Relaxed structures from a DFT study of one H2O molecule in amorphous SiO2

They can include metastable forms, forms that only their symmetry keeps from distorting, and reference structures, such as a clean host or a free molecule. Many lattices were held, and may come from another functional. Learned potentials proposed many of the starting structures, and made any amorphous part.

A cell of the film with one added H2O (2 H, 73 O and 36 Si atoms), relaxed in r2SCAN+rVV10:
111
Lattice="11.5768 0.2785 -0.1733 0.2785 11.6497 -0.3982 -0.1733 -0.3982 12.0152" pbc="T T T"
O 2.881 7.27 -0.124
O 5.157 8.79 -0.144
Si 1.289 6.987 0.01
Si 5.322 3.148 0.058
O 0.341 8.316 0.134
Si 11.251 0.387 0.161
Si 0.362 3.066 0.594
Si 3.857 8.308 0.684
O 2.92 9.646 0.748
O 4.329 4.185 0.838
O 10.925 10.93 0.774
O 9.432 8.636 0.93
O 0.061 1.528 0.981
Si 10.926 9.345 1.018
O 1.859 3.373 1.094
O 5.81 2.049 1.17
O 10.872 4.278 1.163
O 1.097 6.234 1.407
Si 3.175 3.779 1.917
O 7.146 7.469 1.944
O 9.503 6.277 2.014
O 4.43 7.656 2.058
Si 8.739 7.686 2.103
Si 10.454 5.07 2.49
O 11.34 9.189 2.572
Si 5.187 1.77 2.666
O 3.744 2.517 2.756
O 2.806 4.988 2.935
Si 1.517 5.971 2.94
Si 5.845 7.84 2.868
O 4.926 0.223 3.083
O 5.995 9.412 3.168
O 9.639 4.084 3.431
O 0.171 5.279 3.528
O 9.045 8.388 3.539
O 6.232 2.469 3.677
O 1.832 7.335 3.734
Si 10.386 9.23 3.897
Si 5.501 10.773 3.852
O 5.874 6.929 4.206
O 9.94 10.722 4.28
O 9.505 1.713 4.452
O 6.697 11.367 4.738
Si 9.445 3.301 4.799
O 4.287 10.394 4.85
O 11.281 8.51 5.025
Si 6.423 3.209 5.098
O 5.439 4.487 5.185
Si 1.291 7.9 5.163
O 7.951 3.681 5.29
Si 9.605 0.463 5.473
O 2.073 9.251 5.544
Si 5.599 6.064 5.555
O 10.549 3.712 5.934
Si 3.266 10.194 6.082
O 4.225 6.636 6.195
O 1.554 6.694 6.196
O 10.951 0.661 6.342
O 6.136 2.116 6.26
Si 6.73 0.617 6.43
O 8.35 0.55 6.512
O 6.803 6.142 6.629
O 2.467 0.022 6.864
Si 2.873 6.335 7.045
O 2.829 4.787 7.425
Si 10.275 3.933 7.538
O 9.041 4.934 7.548
O 3.841 9.52 7.451
O 6.003 0.032 7.739
Si 10.935 1.129 7.892
O 3.248 2.329 7.936
Si 7.822 5.915 7.871
O 9.991 2.438 8.127
Si 2.401 0.977 8.155
O 8.43 7.361 8.204
O 10.675 11.491 8.291
O 2.796 7.269 8.364
O 0.852 1.301 8.477
O 11.457 4.566 8.467
O 7.277 9.524 8.489
Si 3.285 3.794 8.605
Si 6.832 11.037 8.717
Si 3.626 8.596 8.774
O 7.117 5.172 9.129
O 4.733 4.209 9.155
O 5.074 8.089 9.255
O 3.016 0.233 9.435
Si 8.281 8.498 9.353
Si 9.602 11.189 9.457
O 7.88 0.207 9.573
O 9.489 9.578 9.687
O 2.226 3.902 9.823
O 5.694 11.198 9.853
O 2.852 9.284 10.023
Si 0.664 4.207 10.059
Si 5.919 4.75 10.109
H 10.411 7.008 10.19
O 9.471 7.11 10.412
Si 4.078 0.36 10.632
O 7.293 8.127 10.618
Si 5.758 7.674 10.657
O 0.561 5.678 10.8
O 4.348 1.914 10.938
O 5.528 6.092 10.917
O 0.079 3.041 11.028
O 9.898 0.298 11.145
O 6.249 3.619 11.248
O 1.09 10.722 11.261
H 9.414 7.359 11.355
Si 2.577 10.132 11.39
O 3.663 11.326 11.523

A cell of the film with one added H2O (2 H, 73 O and 36 Si atoms), relaxed in r2SCAN+rVV10:
111
Lattice="11.5768 0.2785 -0.1733 0.2785 11.6497 -0.3982 -0.1733 -0.3982 12.0152" pbc="T T T"
O 3.76 11.669 -0.397
O 2.799 7.21 -0.014
O 5.102 8.681 -0.033
Si 5.26 3.087 0.126
Si 1.192 6.929 0.061
O 0.255 8.266 0.155
Si 11.157 0.316 0.253
Si 0.281 3.002 0.618
Si 3.782 8.237 0.795
O 10.812 10.845 0.831
O 11.521 1.756 0.871
O 4.247 4.125 0.875
O 2.867 9.591 0.856
O 9.34 8.542 1.007
O 1.78 3.292 1.124
O 10.807 4.266 1.142
Si 10.821 9.246 1.055
O 5.752 2.012 1.259
O 0.973 6.204 1.472
Si 3.085 3.723 1.949
O 7.06 7.422 2.037
O 9.36 6.151 2.128
O 4.359 7.612 2.182
Si 8.664 7.6 2.171
Si 10.384 4.976 2.516
O 11.274 9.105 2.609
Si 5.11 1.754 2.752
O 3.656 2.476 2.806
O 2.713 4.935 2.954
Si 1.419 5.912 2.991
Si 5.783 7.819 2.973
O 4.858 0.21 3.177
O 5.926 9.398 3.249
O 9.677 3.867 3.412
O 0.083 5.198 3.573
O 8.995 8.289 3.616
O 6.127 2.497 3.763
O 1.76 7.241 3.815
Si 10.34 9.134 3.946
Si 5.453 10.762 3.941
O 5.847 6.951 4.343
O 9.886 10.622 4.356
O 9.391 1.607 4.571
Si 9.422 3.209 4.832
O 6.677 11.381 4.778
O 4.293 10.409 5.002
O 11.242 8.435 5.081
Si 6.416 3.227 5.169
Si 1.257 7.851 5.24
O 7.949 3.709 5.28
O 5.464 4.516 5.35
O 2.08 9.207 5.477
Si 9.536 0.347 5.567
Si 5.611 6.096 5.702
O 10.52 3.628 5.972
Si 3.199 10.133 6.16
O 6.196 2.13 6.341
O 1.56 6.677 6.3
O 10.886 0.563 6.432
O 4.232 6.628 6.354
Si 6.697 0.601 6.489
O 8.304 0.418 6.642
O 6.827 6.231 6.778
O 2.354 -0.059 6.958
Si 2.862 6.28 7.152
O 2.813 4.713 7.463
O 3.741 9.434 7.532
Si 10.251 3.879 7.571
O 9.046 4.92 7.575
O 5.892 0.054 7.778
Si 10.847 1.081 7.964
O 3.174 2.243 7.995
Si 7.832 5.86 7.999
O 0.724 8.956 8.037
H 11.618 9.9 8.043
Si 2.306 0.906 8.236
O 9.905 2.394 8.169
O 7.132 9.497 8.412
O 10.559 11.443 8.377
O 11.444 4.481 8.496
O 2.786 7.136 8.524
O 8.497 7.242 8.535
H 0.451 8.162 8.516
O 0.758 1.24 8.564
Si 3.244 3.716 8.65
Si 6.694 11.02 8.734
Si 3.526 8.537 8.874
O 4.705 4.113 9.193
O 7.116 5.03 9.192
Si 8.074 8.56 9.35
O 5.01 8.093 9.352
O 2.904 0.176 9.532
Si 9.483 11.14 9.549
O 7.755 0.13 9.649
O 9.347 9.514 9.74
O 2.194 3.832 9.871
O 5.578 11.106 9.888
Si 0.628 4.137 10.107
Si 5.881 4.659 10.155
O 2.795 9.212 10.152
Si 3.981 0.291 10.713
Si 5.689 7.618 10.735
O 7.238 8.091 10.664
O 0.525 5.584 10.861
O 5.501 6.025 10.925
O 4.308 1.834 11.005
O 0.03 2.944 11.043
O 9.8 0.226 11.227
O 6.193 3.55 11.317
O 1.012 10.666 11.366
Si 2.501 10.07 11.501

A cell of the film (72 O and 36 Si atoms), relaxed in r2SCAN+rVV10:
108
Lattice="11.5768 0.2785 -0.1733 0.2785 11.6497 -0.3982 -0.1733 -0.3982 12.0152" pbc="T T T"
O 3.809 11.722 -0.449
O 2.835 7.27 -0.083
O 5.141 8.741 -0.089
Si 1.226 6.989 0.01
Si 5.3 3.133 0.095
O 0.29 8.323 0.122
Si 11.203 0.37 0.206
Si 0.322 3.058 0.587
Si 3.82 8.288 0.735
O 11.563 1.809 0.828
O 4.292 4.176 0.845
O 2.909 9.644 0.796
O 10.875 10.909 0.807
O 9.367 8.63 0.969
Si 10.86 9.31 1.018
O 1.822 3.352 1.09
O 10.856 4.317 1.129
O 5.778 2.048 1.222
O 1.032 6.267 1.426
Si 3.126 3.782 1.918
O 7.1 7.465 1.989
O 9.423 6.234 2.063
O 4.396 7.656 2.12
Si 8.702 7.669 2.123
Si 10.431 5.057 2.486
O 11.306 9.153 2.574
Si 5.137 1.798 2.715
O 3.691 2.535 2.779
O 2.757 5 2.921
Si 1.471 5.988 2.946
Si 5.818 7.862 2.918
O 4.872 0.254 3.137
O 5.967 9.444 3.182
O 9.696 3.98 3.396
O 0.13 5.291 3.538
O 9.022 8.346 3.577
O 6.166 2.531 3.72
O 1.815 7.333 3.759
Si 10.366 9.195 3.905
Si 5.469 10.793 3.886
O 5.871 7.001 4.293
O 9.912 10.686 4.302
O 9.447 1.677 4.501
Si 9.453 3.274 4.795
O 6.667 11.41 4.756
O 4.284 10.387 4.907
O 11.272 8.499 5.044
Si 6.437 3.269 5.126
Si 1.282 7.891 5.19
O 7.972 3.739 5.256
O 5.485 4.561 5.286
Si 9.573 0.418 5.505
O 2.067 9.238 5.585
Si 5.631 6.14 5.65
O 10.552 3.686 5.935
Si 3.251 10.184 6.13
O 1.566 6.686 6.22
O 6.191 2.175 6.294
O 4.247 6.678 6.297
O 10.922 0.621 6.37
Si 6.717 0.653 6.444
O 8.327 0.499 6.562
O 6.843 6.26 6.732
O 2.442 0.01 6.901
Si 2.871 6.345 7.096
Si 10.282 3.917 7.537
O 2.843 4.794 7.463
O 9.063 4.946 7.543
O 3.828 9.523 7.508
O 5.935 0.106 7.746
Si 10.896 1.11 7.914
O 3.219 2.319 7.952
Si 7.854 5.897 7.954
O 9.954 2.427 8.125
Si 2.363 0.975 8.184
O 10.624 11.478 8.323
O 2.762 7.276 8.417
O 7.158 9.537 8.378
O 0.81 1.286 8.497
O 11.472 4.526 8.461
O 8.517 7.283 8.477
Si 3.275 3.781 8.634
Si 6.75 11.068 8.697
Si 3.601 8.595 8.828
O 4.731 4.175 9.19
O 7.139 5.081 9.157
O 5.049 8.077 9.311
Si 8.117 8.601 9.302
O 2.963 0.243 9.478
Si 9.553 11.166 9.485
O 7.822 0.164 9.589
O 9.386 9.547 9.695
O 2.218 3.876 9.849
O 5.634 11.165 9.853
Si 0.65 4.189 10.073
Si 5.924 4.704 10.139
O 2.833 9.288 10.075
O 7.286 8.13 10.622
Si 4.033 0.35 10.666
Si 5.744 7.649 10.706
O 0.549 5.635 10.826
O 5.561 6.061 10.933
O 4.349 1.893 10.964
O 0.055 3 11.015
O 9.847 0.255 11.178
O 6.243 3.588 11.291
O 1.06 10.726 11.317
Si 2.546 10.129 11.445

A cell of the film with one added H2O (2 H, 73 O and 36 Si atoms), relaxed in r2SCAN+rVV10:
111
Lattice="11.4081 0.2231 0.1478 0.2229 12.0445 -0.0939 0.1478 -0.094 12.0392" pbc="T T T"
O 3.069 10.205 0.099
Si 1.71 9.33 0.194
Si 6.152 0.125 0.324
O 10.704 7.321 0.454
O 2.162 7.836 0.543
O 7.352 10.95 0.511
O 3.018 0.727 0.688
O 9.548 9.701 0.684
O 7.763 3.741 0.774
Si 7.946 9.488 0.776
Si 2.01 6.337 1.12
O 0.717 9.845 1.354
O 10.733 1.449 1.47
O 5.467 0.63 1.696
O 9.229 5.842 1.706
Si 10.588 9.816 1.942
Si 8.065 4.771 1.975
O 0.676 6.031 1.988
Si 3.888 0.777 2.053
Si 10.533 6.841 2.061
O 3.191 5.958 2.157
O 6.643 5.48 2.306
O 7.656 9.012 2.301
O 10.459 8.383 2.72
Si 10.136 0.773 2.836
O 10.253 11.191 2.767
O 3.773 11.527 2.89
O 8.591 1.304 3.017
O 3.814 2.109 2.977
O 8.536 3.895 3.281
O 5.705 7.709 3.403
Si 6.031 6.135 3.643
Si 6.753 8.927 3.634
Si 3.142 5.854 3.759
O 10.287 6.184 3.797
O 6.014 10.334 3.808
Si 7.906 2.511 3.869
O 6.288 2.665 3.86
H 10.011 5.259 3.926
O 11.125 1.321 4.011
O 4.662 5.476 4.176
Si 4.737 11.228 4.173
Si 4.811 2.139 4.291
O 2.642 7.3 4.327
O 2.225 4.694 4.433
H 10.986 6.472 4.431
O 5.014 0.619 4.831
O 7.139 5.978 4.819
O 7.564 8.547 5.009
Si 0.421 1.156 5.33
O 3.86 10.458 5.262
O 8.347 2.28 5.389
O 4.013 2.974 5.418
O 1.566 11.894 5.439
O 1.363 2.475 5.525
O 0.279 7.177 5.458
Si 2.525 3.608 5.619
Si 1.816 7.731 5.641
Si 7.633 7.138 5.839
O 1.666 9.309 5.876
Si 2.469 10.696 6.031
O 9.155 6.798 6.241
O 10.584 1.375 6.545
O 10.081 3.911 6.539
Si 9.36 2.444 6.607
Si 10.598 7.205 6.798
O 2.492 7.066 6.936
O 2.545 4.414 7.041
O 6.696 7.088 7.16
O 10.452 8.593 7.599
O 2.894 11.047 7.55
O 11.193 5.977 7.684
Si 2.939 5.797 7.829
O 8.445 2.434 7.959
Si 10.54 4.535 7.978
O 6.738 4.575 8.062
O 4.523 5.913 8.095
Si 6.107 6.062 8.283
O 1.846 1.386 8.513
O 11.447 3.441 8.72
Si 7.924 3.75 8.787
O 9.199 4.758 8.85
Si 2.222 11.859 8.756
O 0.743 11.27 8.978
Si 9.918 8.672 9.123
O 2.194 5.953 9.255
O 8.374 8.236 9.261
Si 1.116 2.445 9.494
O 10.085 10.139 9.721
O 6.478 6.607 9.791
O 10.83 7.637 9.944
O 2.172 3.522 10.037
O 3.075 11.754 10.103
O 7.436 3.34 10.252
Si 11.426 10.752 10.359
Si 1.696 5.004 10.462
Si 7.752 7.347 10.479
O 0.557 1.734 10.844
O 11.472 5.301 10.792
O 1.048 9.441 10.834
O 8.872 6.277 10.995
Si 10.479 6.562 11.094
O 5.34 11.534 11.3
O 9.483 2.133 11.385
Si 3.74 11.507 11.525
O 10.952 11.801 11.472
Si 7.964 2.61 11.584
O 7.465 8.334 11.746
O 7.062 1.297 11.759
Si 10.775 1.328 11.889
O 2.371 5.3 11.877

A cell of the film with one added H2O (2 H, 73 O and 36 Si atoms), relaxed in r2SCAN+rVV10:
111
Lattice="11.4081 0.2231 0.1478 0.2229 12.0445 -0.0939 0.1478 -0.094 12.0392" pbc="T T T"
O 3.104 10.222 0.082
Si 1.736 9.364 0.198
O 4.559 3.336 0.348
Si 6.171 0.226 0.415
O 10.657 7.308 0.353
O 2.152 7.869 0.621
O 7.369 11.028 0.556
O 2.988 0.743 0.682
O 9.544 9.726 0.68
O 8.123 3.881 0.8
Si 7.931 9.548 0.769
H 4.413 4.06 0.973
Si 1.959 6.367 1.171
O 0.714 9.897 1.33
O 10.706 1.423 1.45
O 5.429 0.632 1.783
Si 10.555 6.993 1.938
Si 10.586 9.886 1.93
Si 3.839 0.824 2.061
Si 8.19 4.797 2.128
O 0.612 6.124 2.068
O 3.125 5.878 2.166
O 9.329 5.965 2.162
O 6.707 5.452 2.275
O 7.639 9.01 2.271
O 10.459 8.435 2.701
Si 10.117 0.804 2.847
O 10.243 11.218 2.786
O 3.693 11.557 2.875
O 8.568 1.303 3.043
O 3.751 2.123 3.031
O 5.677 7.661 3.315
O 8.506 3.855 3.4
Si 6.018 6.095 3.588
Si 6.697 8.899 3.579
O 5.933 10.296 3.723
Si 3.133 5.806 3.781
Si 7.864 2.472 3.938
O 6.248 2.635 3.9
O 11.107 1.344 4.022
O 4.665 5.388 4.089
Si 4.679 11.209 4.126
Si 4.773 2.109 4.328
O 2.712 7.275 4.342
O 2.23 4.662 4.483
O 4.978 0.575 4.827
O 7.071 5.948 4.801
O 7.489 8.523 4.963
O 3.819 10.418 5.212
O 0.302 7.17 5.344
Si 0.388 1.14 5.353
O 1.527 11.867 5.44
O 8.269 2.174 5.462
O 3.994 2.927 5.481
O 1.337 2.45 5.581
Si 1.81 7.705 5.619
Si 2.509 3.573 5.669
Si 7.622 7.107 5.779
O 1.668 9.282 5.9
O 9.17 6.749 6.022
Si 2.455 10.678 6.019
O 10.031 3.84 6.549
O 10.547 1.324 6.568
Si 10.599 7.147 6.623
Si 9.31 2.383 6.653
O 2.46 7.032 6.931
O 2.548 4.382 7.089
O 6.758 7.055 7.151
O 10.384 8.515 7.473
O 2.938 11.071 7.514
O 11.174 5.94 7.565
Si 2.939 5.788 7.831
Si 10.546 4.509 7.939
O 8.426 2.417 8.031
O 6.748 4.577 8.134
O 4.53 5.928 8.07
Si 6.115 6.07 8.282
O 1.901 1.402 8.525
O 11.496 3.456 8.705
Si 2.29 11.868 8.742
Si 7.945 3.756 8.851
O 9.236 4.753 8.863
Si 9.924 8.645 9.008
O 0.82 11.264 8.974
O 8.373 8.271 9.23
O 2.203 5.942 9.271
Si 1.135 2.441 9.498
O 10.169 10.099 9.617
O 6.444 6.678 9.778
O 10.82 7.589 9.834
O 2.171 3.521 10.107
O 3.162 11.752 10.078
O 7.479 3.4 10.34
Si 11.472 10.722 10.317
Si 1.656 5.011 10.464
Si 7.722 7.417 10.453
O 0.577 1.7 10.833
O 11.428 5.277 10.754
O 1.076 9.407 10.828
O 8.82 6.319 10.986
Si 10.433 6.542 10.982
O 9.506 2.09 11.324
O 5.387 11.643 11.342
O 10.973 11.76 11.434
Si 3.782 11.543 11.528
Si 8.052 2.692 11.667
O 7.454 8.422 11.708
H 3.975 3.322 11.758
Si 10.782 1.288 11.864
O 2.253 5.339 11.911
O 7.122 1.425 11.978

A cell of the film with one added H2O (2 H, 73 O and 36 Si atoms), relaxed in r2SCAN+rVV10:
111
Lattice="11.4081 0.2231 0.1478 0.2229 12.0445 -0.0939 0.1478 -0.094 12.0392" pbc="T T T"
O 6.756 1.711 0.123
O 3.124 10.201 0.065
Si 1.76 9.334 0.18
Si 6.152 0.238 0.368
O 10.658 7.305 0.355
O 7.457 11.115 0.434
O 2.174 7.839 0.584
O 2.977 0.71 0.714
Si 7.952 9.616 0.725
O 9.571 9.738 0.67
O 8.206 3.923 0.76
Si 1.975 6.349 1.168
O 0.741 9.863 1.317
O 10.738 1.421 1.465
O 5.386 0.417 1.789
Si 10.57 6.995 1.942
Si 10.612 9.879 1.922
Si 3.821 0.715 2.096
Si 8.223 4.794 2.12
O 0.626 6.132 2.071
O 3.14 5.915 2.179
O 9.345 5.973 2.189
O 7.621 9.117 2.232
O 6.729 5.418 2.259
O 10.459 8.437 2.701
O 10.29 11.209 2.788
Si 10.149 0.793 2.858
O 8.596 1.276 3.05
O 3.799 2.078 2.979
O 3.618 11.514 2.962
O 5.721 7.65 3.252
O 8.53 3.828 3.379
Si 6.702 8.911 3.546
Si 6.041 6.087 3.558
O 5.899 10.273 3.749
Si 3.157 5.828 3.785
Si 7.88 2.452 3.922
O 6.266 2.604 3.868
O 11.131 1.334 4.039
O 4.688 5.408 4.093
Si 4.662 11.188 4.177
Si 4.788 2.092 4.298
O 2.744 7.293 4.371
O 2.246 4.683 4.481
O 4.977 0.567 4.83
O 7.1 5.95 4.771
O 7.502 8.525 4.925
O 0.315 7.181 5.337
O 3.836 10.412 5.295
Si 0.405 1.15 5.372
O 4.003 2.928 5.435
O 8.265 2.168 5.457
O 1.538 11.879 5.492
O 1.348 2.466 5.578
Si 1.821 7.713 5.633
Si 2.527 3.585 5.656
Si 7.631 7.115 5.751
O 1.661 9.288 5.921
O 9.18 6.78 6.011
Si 2.455 10.677 6.066
O 9.99 3.873 6.536
O 10.552 1.355 6.577
Si 9.306 2.401 6.641
Si 10.607 7.172 6.613
O 2.442 7.036 6.956
O 2.575 4.384 7.082
O 6.769 7.049 7.126
O 10.405 8.542 7.471
O 11.161 5.961 7.561
O 2.933 11.056 7.565
Si 2.944 5.789 7.841
Si 10.523 4.534 7.923
O 8.42 2.416 8.03
O 4.535 5.95 8.061
O 6.734 4.579 8.151
Si 6.119 6.086 8.271
O 1.831 1.391 8.511
O 11.461 3.462 8.666
Si 2.249 11.87 8.757
Si 7.937 3.764 8.859
O 9.22 4.765 8.862
Si 9.929 8.647 9.001
O 0.782 11.24 8.959
H 7.83 0.665 9.097
O 8.376 8.281 9.2
O 2.22 5.926 9.287
Si 1.079 2.445 9.478
O 10.15 10.101 9.649
H 8.588 11.418 9.652
O 7.847 12.042 9.674
O 6.448 6.703 9.764
O 10.824 7.602 9.834
O 2.129 3.5 10.081
O 3.076 11.787 10.119
O 7.491 3.368 10.342
Si 11.491 10.694 10.33
Si 7.724 7.446 10.438
Si 1.657 4.988 10.472
O 11.421 5.283 10.739
O 0.464 1.735 10.803
O 1.099 9.371 10.806
O 8.818 6.347 10.975
Si 10.435 6.549 10.98
O 5.363 11.668 11.295
O 9.384 1.906 11.399
Si 3.77 11.541 11.526
O 11.043 11.721 11.473
Si 8.016 2.68 11.705
O 7.471 8.473 11.679
Si 10.757 1.251 11.885
O 2.237 5.299 11.925

A cell of the film with one added H2O (2 H, 73 O and 36 Si atoms), relaxed in r2SCAN+rVV10:
111
Lattice="11.4081 0.2231 0.1478 0.2229 12.0445 -0.0939 0.1478 -0.094 12.0392" pbc="T T T"
O 3.087 10.245 0.12
Si 1.761 9.326 0.2
O 10.666 7.311 0.35
Si 6.125 0.234 0.407
O 7.453 11.128 0.424
O 2.21 7.837 0.591
O 2.996 0.75 0.713
Si 7.944 9.62 0.71
O 9.561 9.743 0.662
O 8.225 3.847 0.785
Si 1.986 6.351 1.174
O 0.726 9.822 1.336
O 10.707 1.427 1.462
O 5.385 0.451 1.823
Si 10.569 6.988 1.933
Si 10.591 9.865 1.924
Si 3.809 0.749 2.11
Si 8.24 4.761 2.121
O 0.633 6.15 2.074
O 6.746 5.391 2.249
O 3.144 5.909 2.189
O 9.363 5.938 2.162
O 7.61 9.132 2.221
O 10.419 8.423 2.7
O 10.276 11.203 2.782
Si 10.134 0.787 2.858
O 3.796 2.107 2.998
O 3.6 11.545 2.969
O 8.581 1.268 3.059
O 5.728 7.634 3.218
O 8.545 3.82 3.399
Si 6.056 6.075 3.541
Si 6.686 8.908 3.528
O 5.867 10.265 3.718
Si 3.171 5.826 3.795
Si 7.883 2.45 3.942
O 6.27 2.619 3.882
O 11.126 1.32 4.035
O 4.704 5.399 4.089
Si 4.657 11.201 4.169
Si 4.793 2.105 4.314
O 2.763 7.291 4.389
O 2.258 4.686 4.494
O 4.987 0.573 4.825
O 7.115 5.958 4.755
O 7.47 8.536 4.919
O 0.317 7.215 5.331
O 3.843 10.431 5.302
Si 0.398 1.15 5.369
O 8.264 2.156 5.472
O 4.006 2.928 5.459
O 1.532 11.877 5.502
O 1.351 2.459 5.561
Si 1.831 7.713 5.644
Si 2.524 3.58 5.663
Si 7.62 7.127 5.746
O 9.175 6.818 6.003
O 1.694 9.287 5.959
Si 2.462 10.691 6.073
O 9.993 3.881 6.516
O 10.557 1.363 6.579
Si 10.605 7.201 6.604
Si 9.308 2.408 6.653
O 2.434 7.022 6.969
O 2.548 4.368 7.095
O 6.75 7.047 7.115
O 11.166 5.978 7.531
O 10.408 8.561 7.476
O 2.958 11.078 7.574
Si 2.942 5.769 7.846
Si 10.517 4.557 7.899
O 8.444 2.443 8.041
O 4.533 5.899 8.045
O 6.738 4.579 8.147
Si 6.111 6.082 8.269
O 1.786 1.388 8.511
H 3.835 9.377 8.571
O 11.453 3.49 8.653
O 9.221 4.806 8.841
Si 2.243 11.878 8.772
Si 7.951 3.782 8.854
Si 9.925 8.65 9.008
O 0.807 11.189 8.961
O 8.373 8.27 9.195
O 2.225 5.931 9.3
O 3.93 8.788 9.335
H 3.093 8.304 9.38
Si 1.048 2.459 9.473
O 10.158 10.082 9.683
O 6.453 6.68 9.763
O 10.819 7.58 9.817
O 2.117 3.497 10.079
O 3.078 11.833 10.131
Si 11.503 10.662 10.341
O 7.529 3.405 10.353
Si 7.715 7.442 10.433
Si 1.653 4.985 10.482
O 0.411 1.767 10.797
O 11.419 5.278 10.753
O 1.111 9.332 10.817
O 8.813 6.351 10.992
Si 10.429 6.547 10.979
O 5.357 11.647 11.32
O 9.328 1.789 11.38
Si 3.757 11.549 11.539
O 11.122 11.703 11.496
Si 8.012 2.653 11.691
O 7.46 8.48 11.668
Si 10.742 1.229 11.881
O 2.239 5.297 11.933
O 6.864 1.588 12.07

A cell of the film with one added H2O (2 H, 73 O and 36 Si atoms), relaxed in r2SCAN+rVV10:
111
Lattice="11.4081 0.2231 0.1478 0.2229 12.0445 -0.0939 0.1478 -0.094 12.0392" pbc="T T T"
O 3.114 10.201 0.072
O 4.93 6.82 0.153
Si 1.747 9.327 0.192
O 10.635 7.327 0.336
H 4.603 7.71 0.341
Si 6.118 0.266 0.397
O 7.47 11.183 0.409
O 2.184 7.843 0.612
O 2.971 0.725 0.717
Si 7.961 9.67 0.676
O 9.577 9.783 0.654
O 8.244 3.859 0.766
Si 1.976 6.344 1.184
O 0.736 9.859 1.332
O 10.692 1.432 1.453
O 5.373 0.464 1.813
Si 10.551 7.002 1.921
Si 10.6 9.889 1.923
Si 3.796 0.745 2.11
Si 8.235 4.764 2.111
O 0.606 6.156 2.064
O 6.733 5.356 2.238
O 3.104 5.895 2.22
O 9.34 5.959 2.158
O 7.593 9.15 2.166
O 10.416 8.442 2.684
O 10.285 11.216 2.794
Si 10.133 0.801 2.858
O 3.78 2.101 2.999
O 3.598 11.532 2.958
O 8.574 1.266 3.056
O 5.731 7.635 3.182
O 8.55 3.816 3.382
Si 6.05 6.074 3.508
Si 6.687 8.912 3.485
O 5.863 10.263 3.695
Si 3.17 5.835 3.818
Si 7.878 2.453 3.932
O 6.263 2.618 3.873
O 11.126 1.346 4.029
O 4.706 5.411 4.093
Si 4.654 11.193 4.161
Si 4.788 2.102 4.308
O 2.786 7.309 4.405
O 2.259 4.702 4.532
O 7.126 5.968 4.713
O 4.984 0.568 4.812
O 7.49 8.544 4.866
O 0.328 7.221 5.302
O 3.84 10.425 5.291
Si 0.402 1.158 5.365
O 8.259 2.163 5.464
O 4.009 2.925 5.459
O 1.534 11.882 5.48
O 1.355 2.467 5.578
Si 1.834 7.728 5.646
Si 2.533 3.584 5.684
Si 7.634 7.138 5.697
O 9.184 6.832 5.979
O 1.686 9.3 5.957
Si 2.464 10.698 6.071
O 9.994 3.885 6.499
O 10.555 1.367 6.572
Si 9.307 2.414 6.64
Si 10.618 7.208 6.576
O 2.41 7.025 6.975
O 2.581 4.369 7.119
O 6.751 7.061 7.062
O 10.438 8.57 7.447
O 11.172 5.983 7.505
O 2.957 11.108 7.558
Si 10.519 4.567 7.879
Si 2.932 5.787 7.858
O 8.437 2.461 8.027
O 6.731 4.605 8.14
O 4.527 5.973 8.056
Si 6.116 6.11 8.221
O 1.785 1.397 8.523
O 11.449 3.5 8.642
Si 7.951 3.801 8.838
O 9.218 4.827 8.814
Si 2.241 11.882 8.76
Si 9.944 8.657 8.974
O 0.802 11.198 8.951
O 8.389 8.27 9.128
O 2.226 5.922 9.313
Si 1.032 2.465 9.473
O 6.438 6.759 9.709
O 10.157 10.084 9.665
O 10.82 7.584 9.799
O 2.098 3.495 10.094
O 3.074 11.808 10.124
O 7.532 3.43 10.338
Si 11.498 10.67 10.327
Si 7.731 7.484 10.393
Si 1.635 4.985 10.489
O 11.399 5.284 10.745
O 0.376 1.779 10.788
O 1.104 9.343 10.812
O 8.795 6.374 10.961
Si 10.418 6.559 10.963
H 5.13 6.675 11.227
O 5.352 11.65 11.318
O 9.292 1.77 11.375
Si 3.75 11.547 11.535
O 11.112 11.709 11.482
O 7.495 8.569 11.587
Si 7.999 2.671 11.679
Si 10.716 1.231 11.873
O 2.204 5.291 11.944
O 6.825 1.631 12.056
